Relaxed structures from a DFT study of an adlayer of (CH3)3CN on Si-terminated NbSi2(10-12)

They can include metastable forms and reference structures, such as a clean host or a free molecule. Learned potentials proposed many of the starting structures, and made any amorphous part.

A slab (C24H54N6Nb36Si80), relaxed in rev-vdW-DF2 with the first 60 atoms held:
200
Lattice="14.3393 0 0 -1.4309 14.2677 0 0 0 27.5" pbc="T T F"
Si 10.837 1.617 6
Si 6.56 2.243 6.037
Si -0.275 5.184 6
Si 9.787 5.81 6.037
Si 2.952 8.751 6
Si 13.014 9.377 6.037
Si 6.179 12.318 6
Si 1.902 12.944 6.037
Si 13.782 0.504 6.487
Si 2.67 4.071 6.487
Si 5.897 7.638 6.487
Si 9.124 11.205 6.487
Nb 8.364 0.541 6.881
Si 4.105 1.081 6.863
Nb 11.592 4.108 6.881
Si 7.332 4.648 6.863
Nb 0.479 7.675 6.881
Si 10.559 8.215 6.863
Nb 3.706 11.241 6.881
Si -0.553 11.782 6.863
Nb 0.284 2.986 7.313
Nb 3.511 6.553 7.313
Nb 6.738 10.12 7.313
Nb 9.965 13.687 7.313
Nb 1.702 0.082 7.744
Nb 4.929 3.648 7.744
Nb 8.156 7.215 7.744
Nb 11.384 10.782 7.744
Si 9.119 3.031 7.763
Si 12.346 6.598 7.763
Si 1.234 10.165 7.763
Si 4.461 13.732 7.763
Si 12.238 1.901 8.138
Si 1.126 5.468 8.138
Si 4.353 9.035 8.138
Si 7.58 12.602 8.138
Si 6.803 2.023 8.588
Si 2.526 2.649 8.626
Si 10.03 5.59 8.588
Si 5.753 6.216 8.626
Si 13.257 9.157 8.588
Si 8.981 9.783 8.626
Si 2.145 12.724 8.588
Si 12.208 13.35 8.626
Si 9.748 0.911 9.076
Si 12.975 4.478 9.076
Si 1.863 8.045 9.076
Si 5.09 11.611 9.076
Nb 4.331 0.947 9.47
Si 0.071 1.487 9.451
Nb 7.558 4.514 9.47
Si 3.298 5.054 9.451
Nb 10.785 8.081 9.47
Si 6.525 8.621 9.451
Nb -0.327 11.648 9.47
Si 9.753 12.188 9.451
Nb 10.589 3.393 9.901
Nb -0.523 6.959 9.901
Nb 2.704 10.526 9.901
Nb 5.931 14.093 9.901
Si 5.095 3.429 10.306
Nb 0.876 4.05 10.335
Si 8.311 7.004 10.311
Nb 4.13 7.647 10.342
Si 11.546 10.578 10.34
Nb 7.345 11.201 10.322
Si 0.388 14.131 10.325
Nb 12 0.487 10.363
Si 8.208 2.279 10.718
Si 11.44 5.864 10.705
Si 0.329 9.425 10.728
Si 3.559 12.989 10.683
Si 8.186 13.738 11.141
Si 2.713 2.414 11.212
Si 12.834 3.039 11.182
Si 5.962 6.014 11.247
Si 1.721 6.625 11.151
Si 9.169 9.557 11.21
Si 4.948 10.163 11.175
Si 12.429 13.123 11.275
Si 8.988 4.841 11.634
Si 1.049 12.028 11.635
Si 5.74 1.299 11.653
Si 12.144 8.475 11.661
Nb 3.547 4.96 12.027
Nb 9.961 12.051 12.049
Nb 0.305 1.369 12.08
Si 13.609 5.517 12.143
Nb 6.77 8.493 12.07
Si 5.724 12.638 12.119
Si 10.309 1.947 12.193
Si 2.488 9.102 12.154
Nb 3.347 0.2 12.391
Nb 6.585 3.787 12.383
Nb 9.826 7.334 12.37
Nb 13.051 10.876 12.508
Nb 3.31 11.584 12.814
Si 1.23 4.127 12.904
Si 4.138 7.448 12.948
Nb 0.015 8.062 12.9
Si 12.259 0.497 12.972
Nb 7.872 0.875 12.998
Nb 11.124 4.487 13.011
Si 7.587 11.021 12.951
Si 4.229 2.657 13.112
Si 7.545 6.154 13.111
Si 10.591 9.732 13.192
Si -0.351 13.331 13.213
Si 8.174 13.343 13.531
Si 12.986 2.811 13.621
Si 1.916 6.467 13.59
Si 12.123 6.889 13.57
Si 5.268 10.124 13.586
Si 4.136 13.926 13.603
Si 8.796 3.291 13.743
Si 1.124 10.702 13.707
N 9.972 13.488 13.947
N 0.434 2.983 14.027
N 5.309 8.326 14.009
N -0.186 9.718 14.333
N 6.648 0.449 14.675
N 9.916 4.21 14.7
H 5.892 5.876 15.141
H 11.98 12.062 15.093
H 2.788 2.307 15.288
H 2.71 4.09 15.347
H 12.341 13.778 15.304
H 7.662 7.9 15.411
C 10.235 13.277 15.435
C 0.777 3.056 15.525
C 5.477 8.003 15.496
H 9.609 11.175 15.452
H 0.436 5.208 15.649
H 4.205 6.229 15.574
H 11.779 1.164 15.713
H 12.078 8.491 15.676
C 11.7 12.962 15.656
H 0.833 0.911 15.782
H 6.103 2.771 15.849
C 2.279 3.164 15.754
C 5.252 6.514 15.768
H 10.069 6.745 15.765
H 7.027 9.514 15.794
C -0.426 9.64 15.834
H 11.805 10.242 15.786
H 3.414 8.587 15.869
H 8.319 12.313 15.934
H 10.193 0.473 16.035
H 4.629 1.791 15.988
H 13.335 4.231 16.017
H 7.889 5.505 16.028
H -0.034 7.501 15.996
C 6.872 8.434 15.958
H -0.322 11.823 16.047
C 9.402 12.114 15.99
C 6.457 0.634 16.126
H 13.567 1.634 16.099
C 0.087 4.283 16.135
C 9.862 4.602 16.13
H 11.61 5.919 16.101
C 12.434 9.42 16.145
C 11.267 0.297 16.151
C 0.309 1.779 16.209
H 1.418 8.52 16.159
H 4.587 9.876 16.231
H 8.412 1.525 16.308
C 4.414 8.79 16.28
H 3.261 13.614 16.282
C 5.649 1.917 16.373
H 7.865 3.775 16.447
C 10.542 5.954 16.367
C 0.35 8.447 16.405
C 0.082 10.918 16.521
H 1.181 10.976 16.474
H 4.813 12.767 16.518
H 11.598 3.377 16.608
C 8.406 4.721 16.596
H 11.899 12.795 16.726
C 4.268 13.704 16.721
H 6.928 14.057 16.718
C 7.819 0.743 16.802
H 2.481 3.141 16.836
H 5.472 6.298 16.825
H 10.043 2.58 16.931
C 10.576 3.537 16.976
H 6.984 8.233 17.035
H 9.659 11.971 17.051
H 11.507 0.247 17.225
H 0.32 4.348 17.21
H 12.297 9.327 17.235
H 0.532 1.828 17.286
H 4.427 8.484 17.337
H 5.593 2.146 17.45
H 10.463 6.226 17.431
H 0.245 8.424 17.502
H -0.213 10.917 17.582
H 8.363 4.976 17.668
H 4.16 13.819 17.812
H 7.716 0.995 17.87
H 10.627 3.855 18.03

A slab (C24H54N6Nb36Si80), relaxed in rev-vdW-DF2 with the first 60 atoms held:
200
Lattice="14.3393 0 0 -1.4309 14.2677 0 0 0 27.5" pbc="T T F"
Si 10.837 1.617 6
Si 6.56 2.243 6.037
Si -0.275 5.184 6
Si 9.787 5.81 6.037
Si 2.952 8.751 6
Si 13.014 9.377 6.037
Si 6.179 12.318 6
Si 1.902 12.944 6.037
Si 13.782 0.504 6.487
Si 2.67 4.071 6.487
Si 5.897 7.638 6.487
Si 9.124 11.205 6.487
Nb 8.364 0.541 6.881
Si 4.105 1.081 6.863
Nb 11.592 4.108 6.881
Si 7.332 4.648 6.863
Nb 0.479 7.675 6.881
Si 10.559 8.215 6.863
Nb 3.706 11.241 6.881
Si -0.553 11.782 6.863
Nb 0.284 2.986 7.313
Nb 3.511 6.553 7.313
Nb 6.738 10.12 7.313
Nb 9.965 13.687 7.313
Nb 1.702 0.082 7.744
Nb 4.929 3.648 7.744
Nb 8.156 7.215 7.744
Nb 11.384 10.782 7.744
Si 9.119 3.031 7.763
Si 12.346 6.598 7.763
Si 1.234 10.165 7.763
Si 4.461 13.732 7.763
Si 12.238 1.901 8.138
Si 1.126 5.468 8.138
Si 4.353 9.035 8.138
Si 7.58 12.602 8.138
Si 6.803 2.023 8.588
Si 2.526 2.649 8.626
Si 10.03 5.59 8.588
Si 5.753 6.216 8.626
Si 13.257 9.157 8.588
Si 8.981 9.783 8.626
Si 2.145 12.724 8.588
Si 12.208 13.35 8.626
Si 9.748 0.911 9.076
Si 12.975 4.478 9.076
Si 1.863 8.045 9.076
Si 5.09 11.611 9.076
Nb 4.331 0.947 9.47
Si 0.071 1.487 9.451
Nb 7.558 4.514 9.47
Si 3.298 5.054 9.451
Nb 10.785 8.081 9.47
Si 6.525 8.621 9.451
Nb -0.327 11.648 9.47
Si 9.753 12.188 9.451
Nb 10.589 3.393 9.901
Nb -0.523 6.959 9.901
Nb 2.704 10.526 9.901
Nb 5.931 14.093 9.901
Si 5.095 3.429 10.306
Nb 0.876 4.05 10.335
Si 8.311 7.004 10.311
Nb 4.13 7.647 10.342
Si 11.546 10.578 10.339
Nb 7.345 11.202 10.322
Si 0.388 14.131 10.325
Nb 12 0.486 10.363
Si 8.209 2.279 10.719
Si 11.44 5.864 10.704
Si 0.329 9.425 10.728
Si 3.559 12.989 10.683
Si 8.186 13.738 11.141
Si 2.712 2.413 11.211
Si 12.834 3.039 11.182
Si 5.962 6.014 11.248
Si 1.721 6.625 11.151
Si 9.169 9.557 11.21
Si 4.948 10.163 11.175
Si 12.428 13.123 11.275
Si 8.988 4.842 11.634
Si 1.049 12.028 11.635
Si 5.74 1.299 11.652
Si 12.144 8.476 11.66
Nb 3.547 4.96 12.027
Nb 9.961 12.051 12.049
Nb 0.304 1.369 12.081
Si 13.609 5.517 12.143
Nb 6.77 8.494 12.071
Si 5.723 12.639 12.12
Si 10.309 1.948 12.194
Si 2.488 9.103 12.155
Nb 3.347 0.2 12.39
Nb 6.586 3.788 12.383
Nb 9.826 7.334 12.37
Nb 13.051 10.876 12.508
Nb 3.31 11.585 12.814
Si 1.23 4.126 12.904
Si 4.137 7.447 12.948
Nb 0.016 8.062 12.9
Si 12.258 0.496 12.974
Nb 7.871 0.878 12.998
Nb 11.125 4.487 13.01
Si 7.587 11.02 12.951
Si 4.227 2.657 13.11
Si 7.546 6.154 13.111
Si 10.591 9.732 13.191
Si -0.351 13.331 13.213
Si 8.172 13.343 13.531
Si 12.985 2.81 13.621
Si 1.916 6.467 13.59
Si 12.124 6.89 13.568
Si 5.268 10.124 13.586
Si 4.135 13.928 13.604
Si 8.797 3.293 13.745
Si 1.124 10.702 13.708
N 9.97 13.486 13.947
N 0.433 2.982 14.027
N 5.308 8.325 14.01
N -0.186 9.718 14.332
N 6.642 0.46 14.674
N 9.92 4.211 14.701
H 5.899 5.877 15.144
H 11.982 12.062 15.09
H 2.771 2.267 15.299
H 2.724 4.051 15.343
H 12.336 13.779 15.304
H 7.662 7.904 15.413
H 9.612 11.167 15.447
C 10.233 13.271 15.435
C 0.773 3.053 15.525
C 5.476 8.003 15.496
H 4.211 6.224 15.572
H 11.758 1.159 15.712
H 0.471 5.211 15.65
H 12.076 8.493 15.673
C 11.698 12.96 15.655
H 0.799 0.909 15.793
H 6.174 2.813 15.802
C 2.277 3.136 15.756
C 5.255 6.513 15.768
H 10.084 6.746 15.77
H 7.023 9.517 15.796
C -0.426 9.639 15.833
H 11.806 10.244 15.787
H 3.411 8.58 15.868
H 8.319 12.3 15.932
H 4.663 1.895 15.957
H 13.35 4.26 16.004
H 7.901 5.502 16.036
H -0.037 7.5 15.993
C 6.87 8.438 15.959
H -0.321 11.821 16.049
C 9.403 12.103 15.987
H 10.182 0.451 16.052
C 6.445 0.671 16.12
H 13.541 1.655 16.099
C 0.101 4.292 16.132
C 9.876 4.603 16.132
H 11.628 5.917 16.092
C 12.433 9.421 16.144
C 11.259 0.286 16.156
C 0.284 1.786 16.213
H 1.416 8.517 16.159
H 4.58 9.873 16.23
H 8.424 1.5 16.318
C 5.686 1.988 16.342
C 4.41 8.786 16.279
H 3.199 13.723 16.273
C 10.561 5.952 16.366
C 0.347 8.444 16.404
H 7.885 3.777 16.474
C 0.082 10.916 16.522
H 1.182 10.974 16.475
H 4.713 12.82 16.543
H 11.613 3.374 16.598
C 8.425 4.725 16.609
H 11.899 12.792 16.725
C 4.203 13.78 16.724
H 6.885 14.033 16.724
C 7.805 0.736 16.807
H 2.477 3.119 16.839
H 5.474 6.298 16.826
H 10.057 2.579 16.927
C 10.593 3.534 16.972
H 6.981 8.237 17.036
H 9.66 11.959 17.048
H 11.512 0.239 17.227
H 0.326 4.351 17.208
H 12.295 9.326 17.233
H 0.504 1.837 17.291
H 4.423 8.481 17.337
H 5.637 2.24 17.414
H 10.491 6.223 17.432
H 0.242 8.421 17.501
H -0.213 10.915 17.583
H 8.39 4.991 17.677
H 4.086 13.918 17.811
H 7.703 0.991 17.874
H 10.65 3.85 18.026

A slab (C24H54N6Nb36Si80), relaxed in rev-vdW-DF2 with the first 60 atoms held:
200
Lattice="14.3393 0 0 -1.4309 14.2677 0 0 0 27.5" pbc="T T F"
Si 10.837 1.617 6
Si 6.56 2.243 6.037
Si -0.275 5.184 6
Si 9.787 5.81 6.037
Si 2.952 8.751 6
Si 13.014 9.377 6.037
Si 6.179 12.318 6
Si 1.902 12.944 6.037
Si 13.782 0.504 6.487
Si 2.67 4.071 6.487
Si 5.897 7.638 6.487
Si 9.124 11.205 6.487
Nb 8.364 0.541 6.881
Si 4.105 1.081 6.863
Nb 11.592 4.108 6.881
Si 7.332 4.648 6.863
Nb 0.479 7.675 6.881
Si 10.559 8.215 6.863
Nb 3.706 11.241 6.881
Si -0.553 11.782 6.863
Nb 0.284 2.986 7.313
Nb 3.511 6.553 7.313
Nb 6.738 10.12 7.313
Nb 9.965 13.687 7.313
Nb 1.702 0.082 7.744
Nb 4.929 3.648 7.744
Nb 8.156 7.215 7.744
Nb 11.384 10.782 7.744
Si 9.119 3.031 7.763
Si 12.346 6.598 7.763
Si 1.234 10.165 7.763
Si 4.461 13.732 7.763
Si 12.238 1.901 8.138
Si 1.126 5.468 8.138
Si 4.353 9.035 8.138
Si 7.58 12.602 8.138
Si 6.803 2.023 8.588
Si 2.526 2.649 8.626
Si 10.03 5.59 8.588
Si 5.753 6.216 8.626
Si 13.257 9.157 8.588
Si 8.981 9.783 8.626
Si 2.145 12.724 8.588
Si 12.208 13.35 8.626
Si 9.748 0.911 9.076
Si 12.975 4.478 9.076
Si 1.863 8.045 9.076
Si 5.09 11.611 9.076
Nb 4.331 0.947 9.47
Si 0.071 1.487 9.451
Nb 7.558 4.514 9.47
Si 3.298 5.054 9.451
Nb 10.785 8.081 9.47
Si 6.525 8.621 9.451
Nb -0.327 11.648 9.47
Si 9.753 12.188 9.451
Nb 10.589 3.393 9.901
Nb -0.523 6.959 9.901
Nb 2.704 10.526 9.901
Nb 5.931 14.093 9.901
Si 5.094 3.431 10.309
Nb 0.88 4.046 10.342
Si 8.312 7.003 10.311
Nb 4.13 7.647 10.341
Si 11.544 10.578 10.338
Nb 7.346 11.203 10.322
Si 0.389 14.132 10.322
Nb 11.998 0.489 10.365
Si 8.203 2.281 10.722
Si 11.445 5.864 10.704
Si 0.33 9.424 10.726
Si 3.56 12.991 10.679
Si 1.722 6.618 11.142
Si 8.185 13.741 11.145
Si 2.733 2.419 11.226
Si 12.833 3.041 11.184
Si 5.958 6.011 11.248
Si 9.167 9.559 11.208
Si 4.949 10.163 11.171
Si 12.419 13.116 11.256
Si 8.994 4.839 11.635
Si 1.05 12.026 11.631
Si 5.722 1.315 11.67
Si 12.149 8.476 11.653
Nb 3.547 4.956 12.036
Nb 0.3 1.363 12.073
Nb 6.77 8.495 12.071
Si 2.489 9.1 12.15
Nb 9.963 12.054 12.053
Si 5.729 12.635 12.114
Si 10.302 1.953 12.197
Si 13.623 5.508 12.156
Nb 3.341 0.198 12.388
Nb 6.586 3.789 12.393
Nb 9.829 7.335 12.366
Nb 13.053 10.874 12.501
Nb 3.311 11.584 12.807
Si 1.252 4.085 12.922
Si 4.137 7.445 12.945
Nb 0.017 8.064 12.899
Si 12.248 0.515 12.98
Nb 7.869 0.878 12.997
Nb 11.138 4.488 13.012
Si 7.588 11.023 12.954
Si 7.548 6.161 13.1
Si 4.217 2.662 13.178
Si 10.595 9.733 13.182
Si -0.386 13.316 13.183
Si 8.174 13.35 13.535
Si 13.004 2.81 13.628
Si 1.901 6.461 13.571
Si 12.125 6.897 13.56
Si 5.267 10.128 13.581
Si 4.135 13.914 13.581
Si 1.135 10.7 13.698
Si 8.805 3.307 13.762
N 0.462 2.922 14.039
N 5.3 8.331 14.005
N 9.967 13.514 13.965
N -0.174 9.726 14.328
N 6.633 0.435 14.666
N 9.944 4.226 14.709
H 2.586 1.483 15.122
H 6.037 5.927 15.163
H 12.154 12.451 15.179
H 2.722 4.008 15.383
H 7.638 8.118 15.414
H 9.882 11.179 15.444
H 1.089 0.615 15.472
C 0.897 2.793 15.518
H 4.315 6.156 15.523
C 5.453 8.019 15.493
C 10.202 13.344 15.465
H 12.188 14.2 15.453
H 11.985 8.684 15.62
H 11.398 1.226 15.716
C 1.676 1.502 15.739
H 11.884 10.457 15.743
C 11.691 13.268 15.749
H 1.253 4.932 15.833
C 5.327 6.518 15.76
H 10.482 6.75 15.802
H 3.343 8.43 15.828
C -0.428 9.668 15.826
C 1.779 3.971 15.949
H 8.179 5.968 15.906
H 6.857 9.65 15.865
H 8.432 12.11 15.88
H -0.176 7.506 15.985
C 6.802 8.554 15.981
C 9.528 12.069 15.983
H 9.938 0.297 16.086
C 6.523 0.392 16.135
C 9.898 4.672 16.127
H 11.857 5.652 16.1
C 12.416 9.571 16.11
H -0.228 11.839 16.059
C 11.033 0.294 16.173
H 4.612 1.421 16.209
H 13.31 1.984 16.188
H 1.332 8.431 16.194
C 4.316 8.725 16.248
H 4.396 9.821 16.181
H 5.133 12.483 16.2
H 3.033 13.911 16.177
H 8.293 1.61 16.291
H 13.456 3.761 16.32
H 7.751 4.293 16.316
H 6.737 13.245 16.33
H 6.772 2.512 16.448
C 13.999 2.81 16.419
C 10.814 5.873 16.378
C 0.255 8.425 16.411
C 8.475 5.096 16.505
C 0.147 10.913 16.519
H 1.248 10.927 16.46
C 5.055 0.484 16.576
C 5.685 13.332 16.636
C 7.283 1.576 16.718
H 1.968 1.424 16.799
H 11.394 3.243 16.791
H 5.521 6.318 16.826
H 11.871 13.104 16.824
H 9.725 2.65 16.943
C 10.366 3.531 17.042
H 2.031 3.85 17.014
H 6.932 8.32 17.049
H 9.758 11.949 17.053
H 11.3 0.295 17.242
H 12.243 9.484 17.194
H 4.338 8.439 17.311
H 10.791 6.134 17.449
H -0.03 2.697 17.47
H 0.119 8.405 17.504
H 8.424 5.372 17.571
H -0.136 10.915 17.583
H 4.984 0.465 17.675
H 5.63 13.267 17.735
H 7.355 1.514 17.816
H 10.344 3.857 18.095

A slab (C28H63N7Nb36Si80), relaxed in rev-vdW-DF2 with the first 60 atoms held:
214
Lattice="14.3393 0 0 -1.4309 14.2677 0 0 0 27.5" pbc="T T F"
Si 10.837 1.617 6
Si 6.56 2.243 6.037
Si -0.275 5.184 6
Si 9.787 5.81 6.037
Si 2.952 8.751 6
Si 13.014 9.377 6.037
Si 6.179 12.318 6
Si 1.902 12.944 6.037
Si 13.782 0.504 6.487
Si 2.67 4.071 6.487
Si 5.897 7.638 6.487
Si 9.124 11.205 6.487
Nb 8.364 0.541 6.881
Si 4.105 1.081 6.863
Nb 11.592 4.108 6.881
Si 7.332 4.648 6.863
Nb 0.479 7.675 6.881
Si 10.559 8.215 6.863
Nb 3.706 11.241 6.881
Si -0.553 11.782 6.863
Nb 0.284 2.986 7.313
Nb 3.511 6.553 7.313
Nb 6.738 10.12 7.313
Nb 9.965 13.687 7.313
Nb 1.702 0.082 7.744
Nb 4.929 3.648 7.744
Nb 8.156 7.215 7.744
Nb 11.384 10.782 7.744
Si 9.119 3.031 7.763
Si 12.346 6.598 7.763
Si 1.234 10.165 7.763
Si 4.461 13.732 7.763
Si 12.238 1.901 8.138
Si 1.126 5.468 8.138
Si 4.353 9.035 8.138
Si 7.58 12.602 8.138
Si 6.803 2.023 8.588
Si 2.526 2.649 8.626
Si 10.03 5.59 8.588
Si 5.753 6.216 8.626
Si 13.257 9.157 8.588
Si 8.981 9.783 8.626
Si 2.145 12.724 8.588
Si 12.208 13.35 8.626
Si 9.748 0.911 9.076
Si 12.975 4.478 9.076
Si 1.863 8.045 9.076
Si 5.09 11.611 9.076
Nb 4.331 0.947 9.47
Si 0.071 1.487 9.451
Nb 7.558 4.514 9.47
Si 3.298 5.054 9.451
Nb 10.785 8.081 9.47
Si 6.525 8.621 9.451
Nb -0.327 11.648 9.47
Si 9.753 12.188 9.451
Nb 10.589 3.393 9.901
Nb -0.523 6.959 9.901
Nb 2.704 10.526 9.901
Nb 5.931 14.093 9.901
Nb 12.005 0.51 10.332
Si 5.077 3.428 10.305
Nb 0.9 4.077 10.339
Si 8.31 6.996 10.298
Nb 4.111 7.642 10.3
Si 11.54 10.56 10.302
Nb 7.356 11.201 10.315
Si 0.419 14.131 10.297
Si 8.212 2.301 10.732
Si 11.448 5.863 10.717
Si 0.343 9.43 10.726
Si 3.582 12.992 10.695
Si 12.834 3.117 11.239
Si 5.939 5.983 11.238
Si 1.727 6.68 11.226
Si 4.957 10.205 11.17
Si 12.421 13.108 11.223
Si 8.188 13.82 11.226
Si 2.732 2.417 11.276
Si 9.183 9.536 11.259
Si 5.787 1.314 11.641
Si 12.233 8.449 11.647
Si 8.976 4.871 11.684
Si 1.084 12.015 11.659
Nb 0.285 1.36 12.033
Nb 3.534 4.927 12.043
Nb 6.737 8.501 12.023
Nb 9.978 12.032 12.03
Si 10.447 1.934 12.148
Si 13.72 5.498 12.193
Si 2.58 9.086 12.156
Si 5.808 12.591 12.174
Nb 3.412 0.178 12.348
Nb 6.601 3.757 12.369
Nb 9.856 7.302 12.359
Nb 13.065 10.887 12.383
Si 12.302 0.046 12.934
Si 4.418 7.348 12.875
Si 7.544 10.798 12.924
Nb 3.325 11.633 12.868
Nb 8.052 0.872 13.028
Si 1.14 3.679 12.955
Nb 11.249 4.469 13.021
Nb 0.177 8.029 13.03
Si 7.495 6.265 13.139
Si 4.326 2.589 13.203
Si 10.762 9.752 13.185
Si -0.375 13.401 13.159
Si 12.624 2.288 13.522
Si 1.656 5.941 13.543
Si 8.067 13.008 13.496
Si 4.97 9.798 13.576
Si 12.019 7.104 13.697
Si 4.164 14.187 13.664
Si 8.679 3.626 13.832
Si 0.865 10.756 13.792
N 4.307 1.161 14.327
N 7.311 4.953 14.323
N 10.71 8.361 14.326
N -0.546 12.052 14.304
N 7.552 14.165 14.639
N 12.18 3.488 14.655
N 1.225 7.168 14.659
H 4.613 4.971 14.96
H 11.129 12.184 15.03
H 1.892 1.78 15.245
H 8.994 6.541 15.248
H 5.389 3.419 15.308
H 5.697 7.047 15.312
H 8.256 9.091 15.259
H 11.812 10.574 15.312
H 1.291 13.475 15.263
H 12.351 14.152 15.386
H 3.619 8.222 15.493
H -0.254 5.064 15.643
H 2.355 9.462 15.639
C 5.285 4.451 15.657
C 6.647 5.117 15.681
C 10.215 8.273 15.749
C 11.787 11.601 15.689
C -1.15 12.182 15.686
C 3.851 1.014 15.757
H 9.435 10.313 15.794
H 0.053 2.55 15.91
H 3.001 3.017 15.878
H 2.889 13.163 15.941
C 2.682 1.968 15.987
H 10.556 6.147 15.958
C 6.39 6.592 16.036
C 9.721 6.858 16.003
C 9.085 9.282 15.959
C 2.013 13.831 16.005
C 12.519 3.637 16.083
H 12.536 5.811 16.053
H 3.184 5.875 16.104
H 7.293 7.205 16.071
C 1.67 7.424 16.053
C 2.736 8.526 16.074
H 5.657 13.028 16.137
C -1.316 13.646 16.095
C 7.581 14.062 16.105
H -0.381 14.206 16.135
H 11.131 0.287 16.17
H 7.06 11.939 16.159
H 9.354 12.809 16.205
H 7.508 1.318 16.296
C 13.206 4.977 16.297
H -0.132 8.576 16.293
H 12.996 1.549 16.401
H 9.167 1.926 16.351
C 13.477 2.529 16.517
H 10.449 4.159 16.515
H -0.295 10.353 16.47
C 6.673 12.899 16.54
H 7.569 3.365 16.564
H 1.579 5.314 16.645
H 12.17 7.801 16.567
C 9.016 13.79 16.569
H 5.749 0.506 16.681
C 8.512 1.11 16.679
H 5.426 2.255 16.72
H 4.836 4.449 16.663
C 2.283 6.158 16.662
C -0.287 11.423 16.697
H 11.37 11.605 16.709
H 0.756 11.761 16.69
C 4.967 1.269 16.785
C 7.494 4.44 16.76
H 8.506 4.85 16.811
C 11.338 8.481 16.782
H 11.729 9.496 16.829
C 11.254 3.551 16.944
C 0.471 7.881 16.887
H 2.264 1.842 16.998
H 10.904 2.514 17.005
H 5.91 6.638 17.027
H 9.271 6.797 17.005
H 8.698 9.215 16.989
H 1.589 13.736 17.016
H 3.054 8.725 17.11
H 12.556 13.692 17.092
H -0.166 7.038 17.171
H 13.52 5.073 17.348
H 13.758 2.646 17.577
H 6.617 12.84 17.639
H 7.019 4.571 17.746
H 2.575 6.341 17.709
H -0.69 11.554 17.714
H 9.081 13.791 17.669
H 8.48 1.092 17.781
H 4.541 1.164 17.796
H 10.949 8.227 17.781
H 0.802 8.391 17.805
H 11.46 3.903 17.968
